Relaxed structures: I41/amd ZrSiO4(110) on P42/mnm MgF2(100)

1 cell of ZrSiO4(110) on 2 of MgF2(100), with [1-11] along [01-1]; the film is strained by +1.1% and −1.8% in the plane and +0.8% along its normal. The learned potential PET-MAD placed the film on the substrate, for up to three pairs of terminations. DFT then relaxed up to 6 Å on each side of the interface, with the rest of the substrate held and the rest of the film rigid, and the same atoms of each slab alone.

The interface (32 F, 16 Mg, 32 O, 8 Si and 8 Zr atoms), relaxed in r2SCAN+rVV10:
96
Lattice="3.0267 4.5863 0 -3.0267 4.5863 0 0 0 50.4" pbc="T T F"
F -0.001 1.638 6.702
F -0.001 6.224 6.702
Mg -1.514 6.823 7.684
Mg 1.513 6.823 7.684
F 0 3.308 8.531
F 0 7.894 8.531
F -1.514 5.539 9.144
F 1.513 5.539 9.144
Mg -0.001 0.003 10.022
Mg -0.001 4.589 10.022
F -1.514 3.659 10.91
F 1.513 3.659 10.91
F 0 1.375 11.431
F 0 5.961 11.431
Mg -1.513 2.293 12.332
Mg 1.513 2.293 12.332
F 0 3.198 13.236
F 0 7.784 13.236
F -1.513 5.491 13.72
F 1.513 5.491 13.72
Mg 0 0 14.625
Mg 0 4.586 14.625
F -1.513 3.682 15.53
F 1.513 3.682 15.53
F 0 1.388 16.013
F 0 5.975 16.013
Mg -1.513 2.293 16.918
Mg 1.513 2.293 16.918
F 0 3.198 17.823
F 0 7.784 17.823
F -1.513 5.491 18.306
F 1.513 5.491 18.306
Mg 0 0 19.211
Mg 0 4.586 19.211
F -1.522 3.677 20.137
F 1.522 3.697 20.136
F 0.012 1.425 20.564
F -0.012 5.954 20.628
Mg 1.522 2.315 21.527
Mg 1.513 6.848 21.523
F -0.012 3.168 22.424
F 0.026 7.699 22.534
F 1.579 5.331 22.81
F -1.629 5.507 22.896
Mg -0.08 4.664 23.59
Mg 2.973 4.655 24.102
F -1.37 3.779 24.743
F 0.655 5.459 25.105
O 0.085 1.59 25.411
O -0.728 7.821 25.354
Si 1.192 2.443 26.238
Zr 1.199 7.008 26.35
O 0.104 3.322 27.114
O -0.78 6.218 27.201
O -2.271 3.899 27.766
O 1.618 5.6 27.814
Zr -0.332 4.737 28.637
Si 2.7 4.726 28.656
O 1.62 3.863 29.501
O -2.278 5.566 29.528
O -0.768 3.285 30.122
O 0.108 6.163 30.136
Zr 1.185 2.436 30.998
Si 1.185 7.022 30.998
O -0.755 1.595 31.866
O 0.096 7.856 31.87
O 0.758 3.889 32.481
O -1.418 5.563 32.479
Si -0.33 4.727 33.35
Zr 2.699 4.73 33.349
O -1.404 3.871 34.217
O 0.743 5.588 34.215
O 0.112 1.578 34.838
O -0.769 7.881 34.841
Si 1.185 2.435 35.707
Zr 1.185 7.022 35.707
O 0.096 3.27 36.578
O -0.755 6.182 36.574
O -2.268 3.889 37.189
O 1.609 5.563 37.188
Zr -0.328 4.73 38.058
Si 2.697 4.727 38.058
O 1.617 3.883 38.93
O -2.279 5.575 38.928
O -0.763 3.28 39.538
O 0.106 6.18 39.537
Zr 1.185 2.437 40.422
Si 1.185 7.023 40.397
O -0.769 1.554 41.253
O 0.112 7.906 41.253
O 0.652 3.767 41.948
O -1.309 5.694 41.952
Zr 2.7 4.73 42.676
Si -0.328 4.729 42.907
O -1.643 4.137 43.702
O 0.986 5.32 43.704

The strained slab of I41/amd ZrSiO4(110) alone (32 O, 8 Si and 8 Zr atoms), relaxed in r2SCAN+rVV10:
48
Lattice="3.0267 4.5863 0 -3.0267 4.5863 0 0 0 32" pbc="T T F"
O -0.124 1.828 6.838
O -0.529 7.625 6.838
Si 1.187 2.433 7.63
Zr 1.187 7.019 7.845
O 0.203 3.393 8.583
O -0.856 6.058 8.582
O -2.276 3.846 9.277
O 1.622 5.604 9.276
Zr -0.327 4.726 10.109
Si 2.7 4.726 10.131
O 1.624 3.878 10.992
O -2.277 5.574 10.991
O -0.763 3.282 11.6
O 0.109 6.17 11.598
Zr 1.186 2.432 12.47
Si 1.186 7.019 12.47
O -0.753 1.592 13.338
O 0.098 7.853 13.342
O 0.76 3.885 13.953
O -1.416 5.56 13.951
Si -0.328 4.724 14.822
Zr 2.7 4.727 14.822
O -1.402 3.868 15.689
O 0.745 5.585 15.687
O 0.113 1.575 16.31
O -0.767 7.878 16.313
Si 1.186 2.432 17.179
Zr 1.186 7.019 17.179
O -0.753 6.178 18.047
O 0.098 3.267 18.05
O -2.267 3.885 18.662
O 1.61 5.56 18.66
Zr -0.326 4.727 19.53
Si 2.699 4.724 19.53
O 1.619 3.88 20.402
O -2.277 5.572 20.4
O -0.761 3.276 21.01
O 0.107 6.177 21.009
Zr 1.186 2.433 21.894
Si 1.187 7.02 21.869
O -0.767 1.55 22.725
O 0.113 7.902 22.725
O 0.653 3.764 23.421
O -1.308 5.691 23.424
Zr 2.702 4.727 24.148
Si -0.326 4.726 24.379
O -1.641 4.134 25.174
O 0.988 5.316 25.176
